Crystal record: Tl4SnS4 (P-43m)

This crystal was modelled from Cs4SnS4 (P-43m; itself a randomly generated crystal) by replacing Cs by Tl.

Method
The geometry is from PBEsol (VASP, 450 eV cutoff) under symmetry constraints. Single-point runs followed with G0W0@PBE (VASP). Values from the machine-learned potential PET-MAD-S 1.6 follow a separate relaxation.

Computing times, on virtual CPUs of a shared server
Method | k-points | One run
PBEsol (VASP) | 4×4×4 | not given
r2SCAN (GPAW) | 4×4×4 | 8.4 min on 4 CPUs
PBE0@PBE (GPAW) | 2×2×2 | 51 s on 2 CPUs
G0W0@PBE (VASP) | 2×2×2 | not given
PET-MAD-S 1.6 | n/a | 1 s on 1 CPU
One run is the wall time to compute the 9-atom cell from scratch, at fixed geometry with those k-points, plus any analysis of its bands, orbitals and charges, which differs between methods.

A machine-learned potential finds that this structure, once disturbed, distorts and gains at least 20 meV per atom. The G0W0@PBE gap is rough, as its k-mesh is coarse. Spin-orbit coupling is left out of the properties listed below, though the crystal holds Tl. The formation energy's elemental references include the S8 molecule.

Structure
The crystal is cubic (P-43m). Its primitive cell in extended XYZ format, in Å:
9
Lattice="6.3571 0 0 0 6.3571 0 0 0 6.3571" pbc="T T T"
S 1.791 1.791 1.791
S 4.566 4.566 1.791
S 1.791 4.566 4.566
S 4.566 1.791 4.566
Sn 3.179 3.179 3.179
Tl 1.315 5.042 1.315
Tl 5.042 1.315 1.315
Tl 1.315 1.315 5.042
Tl 5.042 5.042 5.042

Stability
At 0 K, PBEsol finds no imaginary vibration at the zone centre, though PET-MAD-S 1.6 finds a vibration that is very soft or unstable.

Properties
Band gap (eV): PBEsol gives 0.97, G0W0@PBE gives 1.56
Formation energy (eV/atom): PBEsol gives −0.288, PET-MAD-S 1.6 gives −0.443
Volume per atom (Å³): PBEsol gives 28.54, PET-MAD-S 1.6 gives 30.39
Bulk modulus (GPa): PBEsol gives 29

In PBEsol the gap is indirect; the valence edge is mainly S p and Tl s; the conduction edge is mainly Tl p and Sn s. The hybrid PBE0@PBE in the program GPAW disagrees on the band gap, giving 2.32 eV.